Relaxed structures: amorphous W50Ni30P20

A learned potential made each cell by melting and quenching, and DFT then relaxed it at 0 K.

A cell of the glass, with its volume free (30 Ni, 20 P and 50 W atoms), relaxed in r2SCAN:
100
Lattice="11.0973 0 0 0 11.0973 0 0 0 11.0973" pbc="T T T"
Ni 8.431 5.038 0.002
W 8.07 10.028 0.278
P 9.9 0.582 0.357
W 1.225 0.694 0.472
P 5.408 1.739 0.522
W 9.921 2.959 0.509
W 10.714 9.272 0.481
W 1.613 4.035 0.584
W 9.116 7.33 0.708
P 6.249 4.858 0.935
W 1.008 6.9 0.896
W 3.843 8.195 0.981
P 6.415 8.218 1.037
Ni 3.328 1.999 1.198
W 7.606 1.236 1.44
P 3.451 10.569 1.373
Ni 3.386 5.779 1.45
Ni 1.586 9.55 1.879
Ni 5.679 10.274 1.886
Ni 7.266 6.413 2.086
W 10.295 5.28 2.21
W 7.663 3.613 2.405
P 3.352 3.686 2.504
W 0.904 2.44 2.602
W 10.224 10.868 2.617
Ni 10.575 8.091 2.741
W 8.026 9.024 2.726
Ni 5.201 4.908 2.823
Ni 2.109 7.549 2.965
W 5.184 1.959 3.066
W 1.59 5.195 3.321
P 4.129 6.862 3.308
W 2.584 0.459 3.376
W 9.627 2.196 3.516
Ni 3.892 9.088 3.672
W 7.368 0.444 4
P 6.033 9.505 4.081
P 9.099 4.523 4.225
W 8.692 6.922 4.229
Ni 6.141 7.36 4.154
W 1.181 9.409 4.298
P 6.069 3.785 4.404
Ni 2.547 2.973 4.484
Ni 4.82 0.002 4.71
W 0.099 6.865 4.904
W 9.707 9.452 4.92
W 0.405 0.921 5.008
W 0.177 3.877 5.159
Ni 4.677 5.761 5.173
Ni 7.929 2.939 5.318
W 2.64 7.454 5.506
P 9.116 0.728 5.588
P 3.668 1.565 5.628
Ni 5.748 2.022 5.691
Ni 7.411 8.982 5.75
P 2.421 4.997 5.785
P 6.937 6.692 6.181
W 4.815 8.716 6.226
W 2.81 10.443 6.316
Ni 6.357 4.538 6.437
Ni 3.995 3.733 6.496
W 9.14 5.117 6.54
W 1.708 2.371 6.922
W 0.476 9.162 6.948
W 6.203 11.043 7.026
W 9.321 7.663 7.066
Ni 9.796 2.069 7.164
P 0.469 0.452 7.406
W 0.981 6.229 7.417
Ni 8.913 10.361 7.363
W 4.254 6.129 7.684
W 7.104 2.477 7.779
P 11.047 4.038 7.758
Ni 2.611 8.224 7.997
W 4.381 1.651 8.105
W 6.488 8.145 8.167
Ni 4.265 10.124 8.431
W 7.285 5.54 8.513
Ni 5.209 4.011 8.601
W 2.584 4.134 8.717
Ni 2.148 0.305 8.8
Ni 9.153 3.755 8.953
P 7.436 10.215 9.008
W 0.304 2.256 9.402
P 9.19 6.526 9.443
W 0.221 7.758 9.397
P 4.259 8.164 9.399
Ni 8.943 8.695 9.424
W 10.731 10.608 9.356
W 8.686 1.295 9.538
Ni 6.186 0.722 9.759
W 2.678 6.389 10.003
P 2.659 2.126 10.098
W 11.033 5.092 10.144
W 6.952 3.174 10.378
W 5.683 6.481 10.449
W 2.191 9.363 10.375
Ni 5.686 9.439 10.445
Ni 3.914 0.37 10.537
W 4.25 4.018 10.828

A cell of the glass, with its volume free (30 Ni, 20 P and 50 W atoms), relaxed in r2SCAN:
100
Lattice="11.1146 0 0 0 11.1146 0 0 0 11.1146" pbc="T T T"
P 2.025 7.356 0.377
W 4.177 5.804 0.539
W 4.666 2.399 0.646
W 10.224 9.515 0.571
P 5.07 11.061 0.832
Ni 11.034 6.977 0.948
W 3.909 8.749 0.926
Ni 2.054 1.908 0.994
P 11 2.1 1.125
Ni 0.527 4.245 1.091
W 8.422 7.566 1.18
Ni 9.275 5.18 1.302
W 7.111 3.5 1.547
Ni 8.689 1.488 1.6
Ni 6.544 5.964 1.551
P 2.752 4.042 1.664
P 6.105 8.16 1.654
W 1.308 9.033 2.115
W 8.135 10.332 2.288
W 2.952 11.088 2.251
W 10.698 0.17 2.62
W 2.359 6.442 2.667
Ni 5.441 9.985 2.725
W 9.96 3.306 2.938
W 5.01 4.46 2.885
Ni 9.955 8.495 2.922
W 5.968 1.551 2.956
Ni 3.472 2.412 3.018
Ni 4.849 7.067 3.036
W 10.836 5.979 3.205
W 8.233 5.526 3.555
W 7.381 8.068 3.709
P 3.436 9.029 3.657
W 1.473 3.997 3.827
W 8.39 1.596 4.117
P 0.495 8.149 4.268
Ni 6.794 3.537 4.472
W 1.36 10.561 4.496
W 4.276 0.301 4.616
P 3.468 5.32 4.638
P 2.258 1.782 4.7
W 6.947 10.688 4.765
W 9.537 10.091 4.875
W 10.945 1.795 5.01
Ni 5.239 8.858 4.967
Ni 3.453 7.358 5.101
W 4.4 3.226 5.337
Ni 10.314 4.462 5.305
W 5.985 6.188 5.316
W 9.391 7.262 5.367
W 1.171 6.222 5.663
P 8.155 5.157 5.966
Ni 3.126 9.639 6.134
Ni 8.476 3.036 6.24
Ni 7.312 8.619 6.168
W 6.276 1.726 6.469
W 1.818 3.526 6.504
W 0.521 8.792 6.588
P 0.231 0.008 6.687
W 8.946 0.596 6.879
W 3.272 1.104 6.978
W 3.676 5.551 7.065
W 5.473 10.389 7.069
P 2.591 7.794 7.247
Ni 10.543 2.757 7.332
W 6.342 4.22 7.345
P 0.078 4.914 7.374
W 5.193 7.811 7.415
Ni 9.33 9.037 7.431
Ni 10.375 6.844 7.616
W 7.619 6.717 7.858
Ni 1.065 1.371 8.22
W 4.105 3.353 8.429
W 9.057 4.631 8.44
W 2.465 10.161 8.549
P 7.142 0.25 8.572
Ni 7.905 2.362 8.594
Ni 7.223 9.146 8.669
P 10.089 1.526 9.11
W 4.856 1.058 9.162
P 2.426 5.215 9.172
Ni 5.355 5.622 9.159
P 0.15 9.24 9.272
Ni 0.466 4.157 9.385
Ni 9.255 10.573 9.409
W 3.446 7.365 9.538
Ni 0.742 7.031 9.668
W 9.279 7.69 9.746
W 4.871 9.635 9.713
P 2.516 1.776 9.772
Ni 6.235 3.332 10.022
W 7.578 5.276 10.439
W 6.28 7.541 10.427
P 10.27 5.476 10.523
W 0.52 0.28 10.669
Ni 2.679 3.775 10.652
W 9.222 3.036 10.843
Ni 3.126 0.035 10.858
P 7.835 9.62 10.88
W 7.025 0.922 10.967

A cell of the glass, with its volume free (30 Ni, 20 P and 50 W atoms), relaxed in r2SCAN:
100
Lattice="11.0758 0 0 0 11.0758 0 0 0 11.0758" pbc="T T T"
W 2.288 10.224 0.216
W 2.855 4.939 0.282
W 3.186 1.695 0.365
P 5.557 1.57 0.629
P 4.109 8.739 0.595
Ni 7.299 2.954 0.673
W 0.155 4.226 0.73
W 5.056 6.42 0.725
Ni 0.848 1.659 0.764
W 7.597 0.047 0.978
Ni 6.266 8.817 0.997
W 10.47 10.639 0.952
W 7.983 6.744 1.198
W 10.903 7.573 1.22
Ni 4.848 3.62 1.604
P 6.669 4.814 1.65
Ni 2.405 7.321 1.614
Ni 4.427 10.753 1.882
P 8.68 1.936 2.056
W 9.117 4.559 2.24
W 2.15 3.336 2.381
W 8.568 8.912 2.457
W 1.699 0.046 2.653
Ni 3.614 5.531 2.82
W 0.9 5.687 2.912
Ni 3.776 1.598 3.028
W 6.29 1.582 3.005
W 10.885 2.012 3.002
P 6.385 7.789 3.022
P 10.816 9.501 3.035
W 4.067 8.547 3.105
Ni 6.459 9.999 3.314
W 8.92 0.06 3.733
Ni 6.521 4.221 3.713
P 4.444 3.512 3.783
Ni 7.708 6.35 3.934
W 10.036 7.196 3.92
Ni 1.412 8.452 3.898
Ni 8.334 2.601 4.067
P 4.732 11.032 4.09
P 2.816 6.922 4.415
P 0.777 3.79 4.479
W 9.695 4.613 4.845
W 5.187 6.612 4.891
Ni 2.868 10.275 4.869
W 2.113 1.87 4.954
W 0.37 10.748 5.029
W 7.856 8.701 5.223
W 2.985 4.651 5.314
W 6.934 0.482 5.411
Ni 5.717 2.758 5.545
W 10.2 1.841 5.744
W 5.257 9.227 5.729
Ni 7.126 5.067 5.946
W 0.819 6.31 5.854
Ni 10.391 8.494 6.068
Ni 4.219 0.698 6.172
P 7.931 2.991 6.159
Ni 8.927 6.615 6.211
P 9.208 10.499 6.282
Ni 1.617 8.877 6.418
P 4.906 5.129 6.805
W 0.77 3.556 6.932
W 3.504 7.297 7.002
P 3.439 9.922 7.149
W 1.666 0.773 7.249
W 6.579 7.228 7.214
W 3.625 2.9 7.327
Ni 8.514 1.23 7.447
P 10.225 5.35 7.426
P 5.706 1.418 7.563
W 6.989 10.146 7.675
Ni 10.921 10.074 7.756
W 6.395 3.709 8.035
W 2.601 5.159 8.231
W 0.62 7.348 8.256
W 8.884 8.368 8.258
P 10.58 1.799 8.389
Ni 8.243 5.587 8.36
Ni 2.111 9.527 8.793
W 4.802 8.819 8.924
W 3.646 0.672 9.035
Ni 10.261 3.932 9.177
W 4.894 6.058 9.228
W 1.638 2.89 9.502
W 9.164 10.93 9.534
W 6.887 1.33 9.611
Ni 0.718 0.433 9.67
P 8.152 3.514 9.668
P 0.914 5.518 9.92
Ni 6.998 7.422 9.868
W 4.58 3.352 9.955
P 6.983 9.688 10.034
W 2.708 7.431 10.094
W 0.035 9.001 10.116
W 9.656 6.373 10.293
Ni 6.916 5.071 10.421
Ni 5.15 10.65 10.745
W 9.671 2.057 10.897
Ni 8.745 8.803 10.986

A cell of the glass, with its volume free (30 Ni, 20 P and 50 W atoms), relaxed in r2SCAN:
100
Lattice="11.1111 0 0 0 11.1111 0 0 0 11.1111" pbc="T T T"
W 0.216 10.669 0.072
P 9.062 4.223 0.16
P 2.623 5.112 0.202
W 4.516 6.543 0.36
W 0.236 5.282 0.61
W 9.101 8.779 0.839
W 8.429 0.47 0.938
Ni 4.516 4.066 0.936
Ni 3.791 1.836 1.025
Ni 6.612 2.708 1.057
Ni 1.851 3.32 1.177
P 6.51 7.187 1.498
W 6.465 9.717 1.634
Ni 1.899 9.211 1.655
W 8.638 6.017 1.789
P 0.249 7.509 1.832
W 1.55 0.974 2.204
P 10.288 1.39 2.216
Ni 9.84 3.655 2.276
W 4.164 8.26 2.376
W 10.756 9.892 2.59
W 2.871 5.335 2.668
P 7.542 3.457 2.815
W 5.892 5.187 2.764
W 3.847 10.908 2.807
W 6.191 1.001 2.892
W 3.714 2.699 3.331
W 0.185 5.525 3.254
Ni 1.183 3.217 3.443
W 8.328 10.249 3.439
Ni 8.609 1.727 3.481
W 9.553 7.635 3.612
W 6.883 7.562 3.809
W 1.508 7.773 3.987
P 1.605 10.305 3.98
Ni 5.768 9.831 4.183
Ni 10.845 0.799 4.32
W 8.705 4.975 4.378
W 4.092 6.899 4.563
P 4.455 4.475 4.746
W 6.38 2.911 4.912
W 2.225 1.345 5.013
Ni 4.763 0.918 5.114
Ni 7.212 0.565 5.315
W 2.113 4.852 5.332
W 3.522 9.526 5.288
Ni 10.109 9.312 5.412
W 10.947 3.578 5.467
Ni 8.96 2.218 5.711
W 6.444 5.434 5.734
P 7.906 9.437 5.684
W 10.836 6.467 5.771
Ni 8.367 7.145 5.906
W 5.861 7.9 6.237
Ni 1.111 10.248 6.301
P 10.976 1.08 6.476
Ni 4.04 2.926 6.514
W 2.009 7.473 6.617
W 5.783 10.358 6.834
W 8.909 4.712 7.007
Ni 1.57 2.535 7.158
W 4.149 5.862 7.212
W 3.239 0.253 7.293
P 10.987 8.527 7.279
P 7.934 2.57 7.504
W 8.726 0.196 7.565
Ni 0.667 4.983 7.63
Ni 3.882 8.609 7.817
Ni 7.866 8.772 7.82
W 5.876 1.46 7.975
Ni 10.16 2.526 8.005
P 2.785 4.113 8.042
W 6.103 4.05 8.091
Ni 7.181 6.378 8.096
Ni 9.611 6.881 8.066
P 5.826 8.742 8.716
W 0.812 0.588 8.764
W 1.665 9.269 8.832
Ni 4.661 10.574 9.124
W 3.515 1.994 9.183
P 5.281 6.142 9.277
W 2.508 6.538 9.268
Ni 10.1 4.415 9.385
P 0.132 6.296 9.38
W 9.881 9.207 9.385
P 9.579 0.524 9.773
Ni 1.526 3.832 9.813
W 7.364 10.382 9.849
W 7.978 2.381 9.95
P 5.412 2.978 10.296
W 7.189 7.712 10.404
Ni 9.372 6.559 10.472
P 1.783 1.707 10.823
W 6.797 4.927 10.75
Ni 0.559 7.921 10.865
Ni 4.997 9.098 10.911
P 2.864 8.312 10.965
W 2.978 10.725 11.031
W 5.598 0.653 11.107
W 10.608 2.365 11.103

A cell of the glass, with its volume free (30 Ni, 20 P and 50 W atoms), relaxed in r2SCAN:
100
Lattice="11.0864 0 0 0 11.0864 0 0 0 11.0864" pbc="T T T"
W 2.98 3.768 0.059
Ni 10.092 7.475 0.249
P 9.945 10.061 0.23
Ni 0.285 4.086 0.282
Ni 0.897 9.011 0.537
W 8.53 3.607 0.736
W 5.46 4.8 0.724
W 8.145 0.727 1.02
W 1.228 6.507 1.059
W 7.643 6.647 1.123
W 5.558 10.76 1.104
W 3.514 8.185 1.208
P 5.855 8.317 1.2
W 2.871 10.789 1.198
Ni 1.52 2.25 1.613
P 3.5 5.724 1.697
Ni 9.806 5.689 1.84
W 4.093 2.086 1.873
P 6.575 2.627 1.872
W 0.149 0.056 1.964
P 10.409 2.833 2.019
W 9.966 8.68 2.478
Ni 7.128 4.651 2.612
W 1.142 4.541 2.874
W 1.703 9.091 2.967
W 5.481 6.869 3.146
W 7.366 9.139 3.055
P 0.032 6.655 3.33
W 6.367 0.819 3.443
Ni 2.406 0.469 3.535
W 4.524 9.957 3.48
W 9.062 0.284 3.607
W 4.618 4.263 3.62
Ni 8.148 6.635 3.564
Ni 0.231 1.874 3.675
W 2.609 6.679 3.739
Ni 2.439 2.884 3.94
W 9.532 4.257 3.908
P 4.187 1.729 4.295
P 8.152 2.408 4.56
P 9.289 9.201 4.789
W 0.297 10.645 4.79
Ni 0.271 8.127 4.864
W 6.812 4.914 4.984
P 4.32 8.09 5.014
Ni 6.088 2.553 5.265
Ni 0.401 3.536 5.315
Ni 2.352 4.829 5.401
W 7.11 10.16 5.492
Ni 10.005 1.685 5.583
Ni 4.482 5.918 5.567
P 8.879 6.069 5.597
W 2.647 9.748 5.673
W 6.617 7.516 5.754
W 2.093 1.58 6.022
W 0.216 5.887 6.004
Ni 2.479 7.178 6.208
W 4.73 0.518 6.27
W 4.047 3.433 6.456
Ni 9.384 7.895 6.598
Ni 7.927 1.661 6.762
W 9.353 3.984 6.836
W 9.387 10.51 6.977
P 6.751 3.686 7.117
P 0.734 0.05 7.192
W 4.999 9.235 7.214
W 0.747 8.663 7.307
Ni 1.163 3.572 7.512
P 6.738 0.044 7.703
P 5.146 6.69 7.672
W 7.56 5.874 7.769
W 2.848 5.414 8.008
W 10.345 1.755 8.126
Ni 5.817 2.042 8.077
Ni 10.525 6.275 8.246
W 7.353 8.82 8.343
W 2.877 10.789 8.336
Ni 3.267 7.901 8.45
W 3.392 2.351 8.701
W 5.179 4.559 8.956
W 9.86 8.626 9.078
W 8.09 2.279 9.328
W 9.646 4.315 9.454
W 0.503 10.536 9.54
Ni 8.984 11.04 9.497
P 1.052 2.863 9.579
Ni 1.017 7.581 9.61
Ni 8.427 6.838 9.816
Ni 4.685 9.471 9.845
Ni 6.613 0.046 9.857
P 1.262 5.492 9.918
W 5.814 7.182 10.032
P 4.233 0.57 10.236
P 7.335 5.009 10.172
P 2.534 9.029 10.162
Ni 3.485 6.195 10.45
Ni 2.045 1.201 10.591
W 5.715 2.38 10.702
W 10.447 1.638 10.885
W 7.798 9.107 11.069

A cell of the glass, with its volume free (30 Ni, 20 P and 50 W atoms), relaxed in r2SCAN:
100
Lattice="11.0658 0 0 0 11.0658 0 0 0 11.0658" pbc="T T T"
P 8.241 10.701 0.009
Ni 0.929 3.345 0.169
Ni 10.094 1.037 0.338
P 4.615 4.542 0.311
W 9.609 8.667 0.298
W 5.677 0.627 0.454
Ni 6.943 8.95 0.653
P 7.442 5.16 0.76
P 4.767 9.425 0.858
Ni 7.716 1.894 1.028
P 2.056 6.865 1.227
W 1.662 0.981 1.395
W 2.231 9.238 1.674
Ni 9.303 5.659 1.86
Ni 0.031 7.415 1.899
W 4.793 2.7 1.973
W 10.148 3.022 1.977
P 2.35 3.144 2.01
Ni 3.391 5.273 1.958
Ni 4.33 7.62 2.004
Ni 10.977 9.859 2.02
Ni 5.814 5.292 2.164
W 8.451 10.874 2.33
Ni 3.967 11.064 2.271
W 0.765 4.934 2.601
W 8.585 8.299 2.709
P 10.703 0.737 2.756
W 7.725 3.589 2.809
P 6.332 7.488 2.821
Ni 6.061 9.71 2.865
Ni 6.429 1.177 3.244
Ni 1.599 10.913 3.628
W 2.174 6.849 3.684
Ni 2.99 4.097 3.892
W 0.95 2.436 4.051
P 9.897 4.436 4.133
W 7.684 5.916 4.141
W 3.527 1.443 4.226
W 4.677 6.141 4.169
P 0.945 8.964 4.227
W 9.132 1.644 4.301
W 3.567 8.989 4.321
Ni 9.939 9.844 4.282
W 5.598 3.51 4.42
W 10.409 7.019 4.362
Ni 7.575 10.55 4.791
P 5.248 10.691 4.792
P 8.533 8.481 5.329
P 7.01 1.722 5.371
W 6.11 8.274 5.35
Ni 0.088 0.467 5.562
W 1.1 4.868 5.674
W 8.237 3.919 6.014
Ni 1.506 7.789 6.037
W 2.282 10.439 6.084
W 3.603 3.973 6.174
W 6.067 5.44 6.292
Ni 1.924 2.045 6.361
W 3.625 6.645 6.417
W 10.626 2.816 6.463
Ni 8.497 6.555 6.609
Ni 4.154 1.17 6.661
P 10.724 6.646 6.709
W 10.59 9.254 6.727
W 8.856 0.719 6.975
Ni 4.21 8.937 7.13
W 6.233 10.855 7.115
W 6.136 2.719 7.375
Ni 8.047 9.025 7.543
W 6.05 7.463 7.919
W 0.674 0.337 8.017
P 3.633 2.614 8.183
P 3.599 10.657 8.167
P 8.475 2.947 8.27
W 1.512 6.204 8.3
W 10.012 4.9 8.362
W 1.443 3.571 8.523
W 1.698 8.971 8.479
W 4.456 4.902 8.641
W 7.307 5.132 8.577
W 10.095 7.616 8.818
P 3.742 7.286 8.851
Ni 4.922 1.098 9.087
Ni 10.289 2.158 9.106
W 9.704 10.32 9.108
W 7.504 0.994 9.337
W 5.726 9.697 9.465
P 7.705 8.132 9.728
P 1.127 1.416 10.144
W 6.236 3.155 10.265
W 2.521 5.375 10.495
Ni 8.607 6.299 10.454
W 5.764 6.451 10.495
W 3.38 2.555 10.576
Ni 0.976 7.849 10.603
W 3.177 10.771 10.557
Ni 0.671 10.256 10.66
W 8.988 3.676 10.756
Ni 3.484 8.075 10.759
W 10.945 5.584 10.902
